Relaxed point defects in CuIn2Mg4AgAlLiS10 (C2)

Each is one defect in a periodic cell, named by the atoms that it adds and removes. Nearby atoms may have rearranged, and its site needn't be the most stable one. Unless it was free, the lattice is the bulk crystal's, which may come from another functional.

Ag in place of one S atom (Ag5Al4Cu4In8Li4Mg16S39, charge +2, atomic moments summing to 0.5 μB), relaxed in r2SCAN:
80
Lattice="11.2283 0 0.009 5.6037 0 11.4188 -2.8123 -13.7793 5.7049" pbc="T T T"
S 4.3 -1.318 1.35
S 9.927 -1.283 1.403
Mg 5.653 -2.801 2.838
In 2.813 -5.553 2.86
In 8.432 -5.571 2.882
Mg 11.237 -2.777 2.864
In 3.058 -0.193 3.111
S -1.249 -9.633 4.079
S 4.301 -9.576 4.145
S 6.92 -6.995 4.233
S 1.261 -6.95 4.193
S 4.211 -4.115 4.311
S 9.827 -4.122 4.326
S 6.944 -1.334 4.318
S 12.536 -1.31 4.381
Mg 0.205 -10.866 5.565
Mg 5.48 -10.986 5.698
Ag 8.449 -8.485 5.721
Ag 2.783 -8.301 5.728
Li 11.207 -5.555 5.714
Li 5.622 -5.549 5.694
Mg 2.799 -2.753 5.738
Mg 8.415 -2.711 5.71
Cu 5.621 -0.023 5.703
Cu 11.212 -0.018 5.782
Ag 8.743 -11.428 6.145
S 4.101 -12.424 7.075
S 7.016 -4.134 7.093
S 12.605 -4.142 7.112
S 4.284 -1.337 7.076
S 9.884 -1.347 7.111
S 9.929 -6.988 7.205
S 4.328 -6.934 7.215
S 1.275 -9.618 7.289
S 6.805 -9.634 7.26
In 13.979 -0.038 8.523
In 5.596 -13.727 8.58
Mg 2.835 -10.968 8.572
Al 5.568 -8.207 8.584
Al 11.223 -8.233 8.561
In 8.416 -5.554 8.551
In 2.798 -5.535 8.571
Mg 5.622 -2.776 8.557
Mg 11.213 -2.782 8.591
Mg 8.24 -10.787 8.836
S 4.349 -9.595 9.879
S 9.998 -9.597 9.898
S 6.898 -6.971 9.905
S 12.486 -6.942 9.902
S 4.224 -4.128 10.027
S 9.8 -4.141 10.042
S 6.95 -1.303 10.043
S 1.524 -12.369 10.116
S 7.083 -12.44 10.124
S 12.575 -1.355 10.067
Cu 16.563 -0.173 11.15
Mg 5.587 -10.995 11.439
Ag 2.797 -8.285 11.401
Ag 8.439 -8.309 11.44
Li 5.622 -5.549 11.405
Li 11.223 -5.547 11.42
Mg 8.392 -2.728 11.423
Mg 14.064 -2.726 11.447
Cu 11.266 -0.021 11.41
Mg 11.218 -10.991 11.467
S 4.111 -12.43 12.748
S 9.735 -12.416 12.773
S 12.653 -4.155 12.809
S 7.006 -4.133 12.817
S 4.34 -6.94 12.911
S 9.964 -6.937 12.946
S 6.884 -9.61 12.956
S 12.482 -9.572 12.959
In 5.612 -13.732 14.247
Mg 2.791 -10.968 14.17
Al 5.635 -8.218 14.222
Mg 8.418 -10.983 14.255
Al 11.222 -8.243 14.289
S 12.638 -12.332 15.729
S 7.131 -12.448 15.762

Ag in place of one S atom (Ag5Al4Cu4In8Li4Mg16S39, charge -2, atomic moments summing to 0.5 μB), loosely relaxed in r2SCAN:
80
Lattice="11.2283 0 0.009 5.6037 0 11.4188 -2.8123 -13.7793 5.7049" pbc="T T T"
Cu 11.197 -0.024 0.036
S 9.785 -1.289 1.403
S 4.189 -1.235 1.408
Mg 5.539 -2.783 2.785
In 8.477 -5.576 2.934
Mg 11.066 -2.69 2.973
S 1.394 -6.764 3.87
S -1.225 -9.568 4.165
S 6.872 -7.014 4.2
S 4.329 -9.706 4.279
S 4.222 -4.147 4.268
S 6.892 -1.357 4.307
S 9.765 -4.133 4.448
S 12.529 -1.296 4.37
Ag 2.636 -8.137 5.496
Li 11.326 -5.68 5.611
Mg 2.797 -2.765 5.64
Cu 2.765 -13.778 5.709
Mg -0.022 -10.993 5.714
Li 5.6 -5.559 5.695
Cu 5.582 -0.035 5.708
Mg 5.628 -11.069 5.772
Ag 8.448 -8.287 5.756
Mg 8.303 -2.726 5.781
Cu 11.184 -0.017 5.769
S -1.532 -12.397 7.053
S 4.065 -12.412 7.079
S 12.576 -4.124 7.083
S 9.871 -1.384 7.135
S 4.222 -1.342 7.065
S 1.293 -9.585 7.195
S 4.295 -7.009 7.178
S 9.961 -6.939 7.232
S 6.987 -4.17 7.157
S 6.875 -9.624 7.272
Al 11.187 -8.287 8.494
In 2.779 -5.558 8.474
Mg 5.573 -2.79 8.527
In -0.038 -13.665 8.623
In 5.53 -13.722 8.594
Mg 2.769 -10.952 8.559
Mg 8.379 -11.004 8.583
Al 5.61 -8.239 8.561
Mg 11.145 -2.869 8.682
In 8.674 -5.295 8.838
S 9.976 -9.665 9.831
S 12.468 -6.969 9.838
S 4.326 -9.615 9.862
S 6.846 -6.926 9.864
S 4.124 -4.144 9.975
S 6.893 -1.321 10.012
S 12.516 -1.324 10.046
S 1.489 -12.36 10.108
S 7.057 -12.429 10.09
Ag 10.122 -4.228 10.978
Ag 8.276 -8.4 11.286
Mg 5.569 -11.013 11.424
Ag 2.733 -8.333 11.377
Li 5.5 -5.602 11.371
Mg 13.983 -2.731 11.409
Mg 11.212 -10.983 11.466
Mg 8.125 -2.605 11.656
Li 11.778 -6.297 11.966
S 4.12 -12.46 12.765
S 9.702 -12.394 12.778
S 12.635 -4.215 12.809
S 6.548 -4.004 12.775
S 9.973 -7.384 12.925
S 4.264 -7.018 12.917
S 6.841 -9.662 12.966
S 12.57 -9.716 13.03
In 8.88 -5.07 13.414
In 5.614 -13.765 14.285
In 11.195 -13.744 14.286
Mg 2.891 -11.029 14.325
Mg 8.401 -10.972 14.29
Al 5.677 -8.196 14.271
Al 11.238 -8.442 14.367
S 7.062 -12.406 15.778
S 12.716 -12.414 15.795

Ag in place of one Mg atom (Ag5Al4Cu4In8Li4Mg15S40, charge -1), relaxed in r2SCAN:
80
Lattice="11.2283 0 0.009 5.6037 0 11.4188 -2.8123 -13.7793 5.7049" pbc="T T T"
S 9.866 -1.275 1.328
S 4.281 -1.316 1.386
In 2.798 -5.54 2.812
In 8.426 -5.538 2.899
Mg 5.614 -2.754 2.856
Ag 11.24 -2.82 2.863
S -1.265 -9.616 4.161
S 4.339 -9.621 4.164
S 1.281 -6.969 4.178
S 6.864 -6.981 4.198
S 4.206 -4.14 4.312
S 6.943 -1.315 4.33
S 9.764 -4.214 4.424
S 12.59 -1.268 4.399
Cu 2.805 -13.776 5.71
Cu 8.404 -13.742 5.708
Mg -0.003 -11.018 5.713
Mg 5.606 -11.02 5.71
Ag 2.807 -8.31 5.709
Ag 8.418 -8.311 5.712
Li 5.612 -5.55 5.705
Li 11.231 -5.578 5.703
Mg 2.803 -2.688 5.688
Mg 8.41 -2.707 5.704
S -1.483 -12.406 7.056
S 4.111 -12.397 7.057
S 6.994 -4.12 7.121
S 12.639 -4.139 7.095
S 4.28 -1.322 7.099
S 9.884 -1.309 7.082
S 4.345 -6.96 7.228
S 9.952 -6.968 7.243
S 1.266 -9.612 7.255
S 6.883 -9.625 7.256
In 5.627 -13.763 8.533
Mg 11.229 -2.747 8.539
In -0.025 -13.759 8.59
Mg 2.801 -10.995 8.561
Mg 8.415 -11.014 8.567
Al 5.612 -8.282 8.556
Al 11.217 -8.281 8.573
In 2.8 -5.549 8.562
In 8.414 -5.541 8.567
Mg 5.6 -2.745 8.592
S 4.334 -9.608 9.868
S 9.945 -9.622 9.876
S 6.877 -6.97 9.888
S 12.486 -6.963 9.903
S 4.187 -4.135 10.037
S 9.835 -4.121 10.011
S 12.546 -1.321 10.034
S 1.491 -12.396 10.068
S 7.083 -12.408 10.068
S 6.943 -1.309 10.053
Cu 2.794 -13.776 11.417
Cu 8.422 -13.743 11.437
Mg 5.601 -11.017 11.409
Mg 11.221 -11.019 11.42
Ag 2.796 -8.306 11.419
Ag 8.409 -8.307 11.424
Li 5.592 -5.57 11.417
Li 11.218 -5.552 11.424
Mg 8.418 -2.708 11.428
Mg 14.023 -2.685 11.446
S 7.067 -4.219 12.704
S 4.119 -12.411 12.766
S 9.732 -12.387 12.79
S 12.621 -4.14 12.818
S 4.321 -6.964 12.945
S 9.968 -6.98 12.934
S 6.865 -9.618 12.962
S 12.493 -9.624 12.966
In 5.6 -13.745 14.273
In 11.216 -13.736 14.277
Mg 2.806 -10.989 14.262
Mg 8.398 -10.987 14.281
Al 5.601 -8.267 14.269
Al 11.219 -8.287 14.274
S 7.086 -12.411 15.777
S 12.702 -12.387 15.762

Ag in place of one Al atom (Ag5Al3Cu4In8Li4Mg16S40, charge -2), loosely relaxed in r2SCAN:
80
Lattice="11.2283 0 0.009 5.6037 0 11.4188 -2.8123 -13.7793 5.7049" pbc="T T T"
S 9.898 -1.367 1.376
S 4.27 -1.298 1.387
In 8.398 -5.566 2.775
In 2.823 -5.566 2.934
Mg 11.225 -2.817 2.859
Mg 5.61 -2.715 2.857
S 4.355 -9.634 4.163
S 6.861 -6.944 4.181
S -1.44 -9.796 4.304
S 4.271 -4.075 4.341
S 9.764 -4.118 4.311
S 12.551 -1.365 4.342
S 6.953 -1.298 4.324
S 1.373 -6.787 4.36
Cu 2.809 -13.774 5.716
Mg -0.04 -11.031 5.703
Mg 5.623 -11.001 5.711
Ag 8.353 -8.357 5.713
Ag 2.86 -8.246 5.7
Li 5.619 -5.552 5.708
Li 11.22 -5.492 5.71
Mg 2.811 -2.722 5.708
Mg 8.405 -2.694 5.704
Cu 11.222 -0.021 5.709
S -1.505 -12.454 7.085
S 4.132 -12.414 7.06
S 7.026 -4.131 7.109
S 12.624 -4.087 7.141
S 4.281 -1.334 7.076
S 9.863 -1.314 7.101
S 1.3 -9.626 7.214
S 9.933 -6.959 7.19
S 6.835 -9.624 7.32
S 4.385 -6.943 7.282
In 5.627 -13.754 8.536
Al 11.233 -8.28 8.49
Mg 5.628 -2.738 8.549
In -0.03 -13.753 8.583
Mg 2.799 -10.991 8.559
Mg 8.412 -10.998 8.564
Al 5.596 -8.28 8.642
In 2.797 -5.552 8.561
In 8.412 -5.59 8.568
Mg 11.196 -2.738 8.58
S 9.991 -9.625 9.809
S 4.297 -9.626 9.905
S 6.896 -6.963 9.945
S 12.448 -6.95 9.853
S 7.102 -12.454 10.035
S 4.197 -4.084 9.988
S 9.8 -4.13 10.023
S 6.961 -1.315 10.03
S 1.468 -12.415 10.06
S 12.543 -1.332 10.053
Cu 2.787 -13.776 11.405
Mg 5.634 -11.035 11.415
Mg 11.202 -11.004 11.417
Ag 8.475 -8.37 11.422
Ag 2.744 -8.258 11.436
Li 11.208 -5.554 11.42
Li 5.604 -5.483 11.412
Mg 8.419 -2.693 11.427
Mg 14.007 -2.721 11.422
Cu 5.602 -0.02 11.422
S 9.764 -12.466 12.755
S 4.092 -12.42 12.751
S 7.031 -9.8 12.818
S 4.227 -6.778 12.755
S 7.061 -4.117 12.819
S 12.551 -4.075 12.791
S 9.964 -6.943 12.946
S 12.467 -9.638 12.968
Mg 8.426 -11.016 14.239
In 11.214 -13.77 14.274
In 5.6 -13.676 14.271
Mg 2.774 -11.016 14.3
Ag 5.597 -8.291 14.268
Al 11.213 -8.276 14.273
S 12.665 -12.466 15.793
S 7.108 -12.418 15.789

Ag in place of one Al atom (Ag5Al3Cu4In8Li4Mg16S40, charge -1, atomic moments summing to 0.8 μB), relaxed in r2SCAN:
80
Lattice="11.2283 0 0.009 5.6037 0 11.4188 -2.8123 -13.7793 5.7049" pbc="T T T"
S 9.895 -1.359 1.372
S 4.278 -1.31 1.387
In 8.429 -5.553 2.785
In 2.804 -5.549 2.926
Mg 11.224 -2.793 2.86
Mg 5.615 -2.736 2.857
S 4.335 -9.625 4.151
S 6.894 -6.955 4.168
S -1.35 -9.785 4.301
S 4.257 -4.094 4.343
S 9.78 -4.117 4.314
S 12.554 -1.359 4.348
S 6.95 -1.306 4.323
S 1.327 -6.784 4.372
Cu 2.805 -13.775 5.714
Mg 5.603 -11.006 5.703
Ag 8.381 -8.363 5.696
Ag 2.832 -8.264 5.7
Li 5.634 -5.558 5.698
Mg 2.813 -2.715 5.715
Mg 8.406 -2.695 5.706
Cu 5.598 -0.003 5.698
Cu 11.229 -0.022 5.711
Mg -0.013 -11.07 5.75
Li 11.202 -5.47 5.75
S -1.51 -12.464 7.092
S 4.126 -12.417 7.059
S 7.023 -4.132 7.105
S 12.628 -4.087 7.144
S 4.272 -1.319 7.082
S 9.87 -1.319 7.097
S 1.291 -9.624 7.24
S 9.941 -6.969 7.205
S 6.851 -9.629 7.288
S 4.367 -6.944 7.252
In 5.62 -13.759 8.534
Al 11.228 -8.28 8.526
Mg 5.624 -2.734 8.545
In -0.021 -13.763 8.584
Mg 2.798 -11.002 8.56
Mg 8.411 -11.003 8.567
Al 5.598 -8.279 8.604
In 8.414 -5.58 8.564
In 2.8 -5.548 8.561
Mg 11.201 -2.736 8.583
S 9.974 -9.627 9.843
S 4.299 -9.618 9.88
S 6.893 -6.972 9.923
S 12.463 -6.95 9.878
S 7.102 -12.46 10.036
S 4.198 -4.084 9.988
S 9.803 -4.133 10.026
S 6.953 -1.317 10.035
S 1.469 -12.419 10.061
S 12.546 -1.321 10.051
Mg 5.59 -11.072 11.372
Mg 11.216 -11.01 11.426
Ag 8.448 -8.374 11.441
Ag 2.765 -8.254 11.436
Li 11.198 -5.556 11.427
Li 5.639 -5.462 11.373
Mg 8.421 -2.693 11.423
Mg 14.009 -2.714 11.416
Cu 5.596 -0.021 11.418
S 4.289 -6.78 12.74
S 4.09 -12.431 12.759
S 9.742 -12.438 12.758
S 6.936 -9.782 12.813
S 7.05 -4.112 12.819
S 12.575 -4.099 12.791
S 12.487 -9.629 12.976
S 9.941 -6.948 12.954
Mg 8.39 -11.002 14.242
In 5.599 -13.703 14.27
In 11.208 -13.748 14.276
Mg 2.799 -11.011 14.301
Ag 5.598 -8.256 14.27
Al 11.214 -8.274 14.271
S 7.102 -12.425 15.785
S 12.676 -12.442 15.793

Ag in place of one In atom (Ag5Al4Cu4In7Li4Mg16S40, charge -2), relaxed in r2SCAN:
80
Lattice="11.2283 0 0.009 5.6037 0 11.4188 -2.8123 -13.7793 5.7049" pbc="T T T"
S 4.296 -1.35 1.367
S 9.865 -1.319 1.427
In 2.796 -5.556 2.857
In 8.425 -5.554 2.855
Mg 5.611 -2.76 2.856
Mg 11.225 -2.752 2.859
S -1.286 -9.611 4.155
S 4.332 -9.612 4.15
S 1.255 -6.967 4.19
S 6.872 -6.956 4.186
S 4.195 -4.142 4.329
S 9.809 -4.139 4.318
S 6.922 -1.347 4.347
S 12.585 -1.321 4.294
Cu 2.823 -13.76 5.727
Mg 0.028 -11.06 5.654
Mg 5.585 -11.024 5.706
Ag 2.792 -8.339 5.711
Ag 8.418 -8.308 5.708
Li 5.608 -5.553 5.713
Li 11.213 -5.546 5.714
Mg 2.78 -2.69 5.708
Cu 11.245 -0.029 5.719
Mg 8.45 -2.652 5.761
S -1.52 -12.393 7.033
S 9.947 -1.358 7.04
S 4.147 -12.417 7.103
S 7.001 -4.134 7.09
S 12.626 -4.148 7.106
S 4.251 -1.336 7.08
S 6.876 -9.613 7.248
S 4.336 -6.967 7.223
S 9.948 -6.955 7.241
S 1.246 -9.616 7.262
In -0.01 -13.736 8.491
Mg 11.185 -2.701 8.537
In 5.604 -13.737 8.632
Mg 2.799 -10.998 8.561
Mg 8.412 -11 8.566
Al 5.609 -8.278 8.558
Al 11.216 -8.278 8.57
In 2.798 -5.547 8.561
In 8.413 -5.515 8.564
Mg 5.639 -2.7 8.594
S 4.351 -9.614 9.859
S 9.947 -9.609 9.882
S 6.879 -6.956 9.887
S 12.492 -6.971 9.907
S 1.451 -12.418 10.019
S 4.197 -4.147 10.025
S 9.822 -4.135 10.041
S 7.117 -12.396 10.087
S 6.872 -1.357 10.095
S 12.571 -1.334 10.053
Cu 2.762 -13.761 11.408
Mg 11.237 -11.024 11.422
Ag 2.804 -8.34 11.416
Ag 8.405 -8.303 11.427
Li 11.218 -5.553 11.413
Li 5.613 -5.547 11.412
Mg 8.371 -2.653 11.369
Mg 14.043 -2.688 11.422
Cu 16.811 -0.018 11.427
Mg 5.566 -11.062 11.464
S 4.042 -12.378 12.69
S 9.746 -12.404 12.759
S 7.016 -4.141 12.813
S 12.628 -4.142 12.801
S 4.342 -6.963 12.93
S 9.955 -6.954 12.943
S 6.88 -9.613 12.962
S 12.49 -9.615 12.979
Mg 2.835 -11.063 14.234
Ag 5.599 -13.709 14.276
In 11.213 -13.738 14.275
Mg 8.364 -11.062 14.303
Al 5.599 -8.299 14.268
Al 11.214 -8.288 14.274
S 12.682 -12.404 15.79
S 7.16 -12.376 15.852

Ag in place of one In atom (Ag5Al4Cu4In7Li4Mg16S40, charge -1, atomic moments summing to 0.8 μB), relaxed in r2SCAN:
80
Lattice="11.2283 0 0.009 5.6037 0 11.4188 -2.8123 -13.7793 5.7049" pbc="T T T"
S 4.287 -1.34 1.389
S 9.883 -1.329 1.401
In 2.799 -5.566 2.858
In 8.42 -5.564 2.853
Mg 5.611 -2.774 2.857
Mg 11.225 -2.772 2.86
S 4.332 -9.613 4.149
S -1.282 -9.609 4.158
S 1.255 -6.966 4.193
S 6.87 -6.958 4.19
S 4.194 -4.139 4.327
S 9.806 -4.14 4.314
S 6.931 -1.336 4.325
S 12.565 -1.327 4.321
Cu 2.798 -13.758 5.716
Mg 0.026 -11.032 5.67
Mg 5.591 -11.007 5.7
Ag 2.794 -8.335 5.711
Ag 8.418 -8.306 5.708
Li 5.605 -5.554 5.712
Li 11.214 -5.547 5.714
Mg 2.788 -2.707 5.719
Mg 8.43 -2.68 5.737
Cu 11.217 -0.047 5.731
S -1.511 -12.399 7.043
S 9.911 -1.36 7.046
S 4.136 -12.412 7.084
S 7.002 -4.138 7.091
S 12.621 -4.143 7.112
S 4.262 -1.329 7.082
S 6.875 -9.612 7.248
S 4.335 -6.966 7.221
S 9.951 -6.956 7.237
S 1.25 -9.613 7.265
In -0.014 -13.73 8.524
Mg 11.182 -2.721 8.545
In 5.61 -13.732 8.598
Mg 2.799 -10.985 8.561
Mg 8.412 -10.982 8.564
Al 5.607 -8.273 8.557
Al 11.217 -8.273 8.572
In 2.798 -5.554 8.561
In 8.412 -5.531 8.565
Mg 5.641 -2.721 8.587
S 4.346 -9.611 9.858
S 9.947 -9.608 9.882
S 6.875 -6.958 9.89
S 12.491 -6.968 9.91
S 1.46 -12.41 10.039
S 4.2 -4.141 10.019
S 9.82 -4.138 10.04
S 12.559 -1.328 10.049
S 7.109 -12.4 10.077
S 6.912 -1.358 10.086
Cu 2.791 -13.755 11.414
Mg 5.571 -11.033 11.45
Mg 11.229 -11.005 11.428
Ag 2.802 -8.334 11.416
Ag 8.405 -8.3 11.427
Li 11.219 -5.554 11.414
Li 5.611 -5.548 11.412
Mg 8.389 -2.681 11.393
Mg 14.033 -2.705 11.411
Cu 5.608 -0.043 11.403
S 4.071 -12.384 12.697
S 9.736 -12.405 12.764
S 7.016 -4.142 12.817
S 12.628 -4.138 12.803
S 4.341 -6.962 12.929
S 9.957 -6.954 12.94
S 6.877 -9.609 12.962
S 12.494 -9.617 12.981
Mg 2.84 -11.042 14.235
Ag 5.604 -13.712 14.274
In 11.213 -13.737 14.275
Mg 8.361 -11.038 14.304
Al 5.599 -8.29 14.269
Al 11.215 -8.284 14.274
S 7.137 -12.38 15.845
S 12.691 -12.405 15.784

Cu in place of one S atom (Ag4Al4Cu5In8Li4Mg16S39, charge +1), relaxed in r2SCAN:
80
Lattice="11.2283 0 0.009 5.6037 0 11.4188 -2.8123 -13.7793 5.7049" pbc="T T T"
Cu 5.601 -0.001 0.015
S 4.249 -1.276 1.394
S 9.933 -1.264 1.394
In 2.802 -5.558 2.862
In 8.418 -5.537 2.861
Mg 11.269 -2.751 2.878
Mg 5.59 -2.723 2.856
S -1.287 -9.625 4.184
S 4.33 -9.585 4.167
S 1.259 -6.955 4.208
S 6.871 -6.936 4.194
S 4.202 -4.119 4.314
S 9.826 -4.102 4.313
S 6.951 -1.302 4.325
S 12.57 -1.275 4.325
Mg -0.01 -11.014 5.709
Mg 5.575 -10.964 5.724
Ag 2.776 -8.317 5.738
Ag 8.417 -8.256 5.705
Li 5.603 -5.535 5.707
Li 11.231 -5.516 5.715
Mg 2.812 -2.669 5.684
Mg 8.424 -2.685 5.704
Cu 11.236 -0.002 5.722
Cu -1.836 -12.892 6.824
S 4.103 -12.389 7.047
S 7.025 -4.12 7.09
S 12.647 -4.098 7.1
S 4.281 -1.299 7.089
S 9.896 -1.314 7.094
S 6.911 -9.618 7.246
S 4.348 -6.963 7.217
S 9.963 -6.93 7.225
S 1.225 -9.64 7.262
In -0.056 -13.598 8.521
In 2.807 -5.546 8.546
Mg 5.6 -2.775 8.538
In 5.572 -13.685 8.571
Mg 2.797 -10.973 8.575
Mg 8.4 -10.943 8.624
Al 5.624 -8.265 8.556
Al 11.216 -8.245 8.563
In 8.419 -5.539 8.57
Mg 11.231 -2.749 8.577
S 4.351 -9.604 9.859
S 9.957 -9.603 9.872
S 6.883 -6.957 9.897
S 12.496 -6.95 9.896
S 4.207 -4.122 10.029
S 9.818 -4.115 10.037
S 6.971 -1.322 10.024
S 1.472 -12.386 10.073
S 7.11 -12.41 10.064
S 12.562 -1.299 10.056
Cu 16.45 -0.311 10.988
Cu 2.791 -13.764 11.397
Mg 5.622 -10.98 11.409
Mg 11.219 -10.988 11.438
Ag 2.807 -8.299 11.4
Ag 8.405 -8.308 11.431
Li 5.6 -5.569 11.422
Li 11.233 -5.535 11.424
Mg 14.028 -2.697 11.422
Mg 8.433 -2.711 11.455
S 4.114 -12.391 12.732
S 9.7 -12.377 12.769
S 7.003 -4.136 12.805
S 12.626 -4.094 12.821
S 9.948 -6.946 12.931
S 6.867 -9.604 12.983
S 12.484 -9.583 12.964
S 4.328 -6.965 12.952
In 5.615 -13.698 14.221
In 11.168 -13.737 14.226
Mg 2.815 -10.947 14.217
Mg 8.395 -10.969 14.301
Al 5.597 -8.267 14.294
Al 11.211 -8.25 14.276
S 12.662 -12.335 15.73
S 7.065 -12.416 15.794

Cu in place of one S atom (Ag4Al4Cu5In8Li4Mg16S39, charge +3), loosely relaxed in r2SCAN:
80
Lattice="11.2283 0 0.009 5.6037 0 11.4188 -2.8123 -13.7793 5.7049" pbc="T T T"
S 4.342 -1.348 1.4
S 9.959 -1.306 1.427
In 8.453 -5.538 2.825
Mg 5.698 -2.889 2.809
In 2.798 -5.599 2.886
Mg 11.285 -2.787 2.88
In 3.318 -0.399 3.366
S -1.368 -9.632 4.122
S 6.824 -6.887 4.145
S 4.3 -9.617 4.152
S 1.227 -7.021 4.216
S 4.178 -4.107 4.307
S 9.841 -4.138 4.314
S 6.955 -1.406 4.311
S 12.585 -1.339 4.426
Mg 0.455 -10.604 5.307
Cu 8.056 -10.338 5.329
Cu 5.577 -0.138 5.648
Mg 5.403 -11.075 5.722
Ag 8.428 -7.817 5.738
Li 5.59 -5.5 5.711
Li 11.24 -5.531 5.703
Mg 8.442 -2.741 5.733
Ag 2.728 -8.429 5.751
Mg 2.779 -2.802 5.82
Cu 11.245 -0.041 5.802
S 4.086 -12.477 7.127
S 6.857 -9.637 7.138
S 7.026 -4.149 7.115
S 4.283 -1.355 7.115
S 9.923 -1.375 7.124
S 4.284 -6.95 7.159
S 12.595 -4.177 7.175
S 1.213 -9.691 7.341
S 10.028 -6.885 7.289
Al 5.58 -8.186 8.477
In 5.617 -13.774 8.599
Mg 2.852 -10.986 8.581
Al 11.23 -8.243 8.607
In 2.801 -5.564 8.611
In 8.438 -5.5 8.614
Mg 5.646 -2.782 8.587
Mg 11.241 -2.776 8.644
In 8.454 -0.008 8.57
Mg 7.957 -10.542 9.058
S 4.46 -9.638 9.805
S 9.977 -9.638 9.875
S 6.936 -7.044 9.854
S 12.526 -7.008 9.952
S 4.26 -4.171 10.035
S 7.097 -12.472 10.148
S 9.824 -4.125 10.112
S 6.977 -1.33 10.084
S 12.621 -1.326 10.09
S 1.572 -12.328 10.17
Cu 16.52 -0.289 11.109
Ag 2.854 -8.436 11.353
Li 5.655 -5.612 11.388
Li 11.214 -5.611 11.431
Mg 14.113 -2.727 11.436
Cu 11.271 -0.043 11.434
Mg 5.556 -11.08 11.465
Mg 11.206 -10.992 11.46
Ag 8.382 -8.437 11.474
Mg 8.397 -2.741 11.5
S 4.125 -12.553 12.738
S 12.672 -4.182 12.732
S 9.775 -12.436 12.769
S 7 -4.19 12.832
S 4.307 -6.973 12.87
S 9.907 -7.001 12.932
S 6.804 -9.674 13.018
S 12.491 -9.603 12.965
Mg 2.815 -11.066 14.075
Mg 8.45 -11.03 14.22
Al 5.559 -8.211 14.218
In 11.217 -13.772 14.272
Al 11.201 -8.277 14.268
S 7.164 -12.462 15.762
S 12.744 -12.288 15.833

Cu in place of one S atom (Ag4Al4Cu5In8Li4Mg16S39, charge -1), relaxed in r2SCAN:
80
Lattice="11.2283 0 0.009 5.6037 0 11.4188 -2.8123 -13.7793 5.7049" pbc="T T T"
Cu 5.578 -0.046 0.051
S 9.931 -1.303 1.393
S 4.249 -1.3 1.452
In 8.419 -5.552 2.885
In 2.841 -5.53 2.861
Mg 5.594 -2.697 2.872
Mg 11.281 -2.731 2.909
S -1.188 -9.618 4.067
S 4.315 -9.583 4.18
S 6.936 -7.015 4.233
S 1.288 -6.943 4.173
S 4.258 -4.157 4.347
S 9.833 -4.132 4.337
S 6.999 -1.324 4.347
S 12.59 -1.357 4.376
Mg 5.538 -10.982 5.749
Ag 8.451 -8.584 5.737
Li 5.647 -5.588 5.729
Li 11.231 -5.565 5.72
Mg 2.822 -2.703 5.689
Mg 8.45 -2.689 5.736
Cu 11.22 -0.033 5.676
Cu 8.521 -11.42 5.813
Ag 2.752 -8.322 5.756
Cu 5.681 -0.025 5.761
Mg -0.2 -11.136 5.866
S 4.104 -12.425 7.083
S 7.032 -4.131 7.116
S 12.636 -4.133 7.116
S 4.294 -1.341 7.105
S 9.896 -1.31 7.135
S 4.331 -6.966 7.25
S 9.938 -7.002 7.208
S 1.238 -9.682 7.261
S 6.838 -9.664 7.336
Mg 8.668 -11.209 8.346
In -0.234 -13.381 8.442
In 5.629 -13.706 8.578
Mg 2.77 -11.042 8.641
Al 5.588 -8.277 8.604
Al 11.213 -8.311 8.556
In 2.79 -5.555 8.575
In 8.433 -5.577 8.565
Mg 5.623 -2.754 8.588
Mg 11.222 -2.763 8.584
S 9.942 -9.667 9.827
S 4.327 -9.615 9.909
S 12.471 -6.978 9.898
S 6.874 -6.949 9.917
S 7.182 -12.399 10
S 4.19 -4.122 10.041
S 9.81 -4.138 10.042
S 6.957 -1.315 10.074
S 12.547 -1.32 10.058
S 1.562 -12.415 10.2
Cu 16.663 -0.097 11.252
Mg 5.687 -11.02 11.376
Mg 11.231 -11.038 11.406
Ag 2.792 -8.301 11.446
Ag 8.482 -8.308 11.373
Li 5.622 -5.515 11.416
Li 11.24 -5.542 11.431
Mg 14.028 -2.682 11.449
Mg 8.461 -2.667 11.481
S 4.203 -12.415 12.767
S 9.658 -12.38 12.762
S 7.026 -4.128 12.816
S 12.628 -4.116 12.843
S 6.926 -9.59 12.929
S 9.978 -6.952 12.949
S 4.348 -6.913 12.912
S 12.464 -9.605 12.97
In 11.13 -13.772 14.183
Mg 2.844 -10.965 14.186
Al 5.646 -8.235 14.211
In 5.639 -13.705 14.327
Mg 8.367 -10.985 14.33
Al 11.228 -8.269 14.3
S 12.615 -12.349 15.684
S 7.059 -12.385 15.879
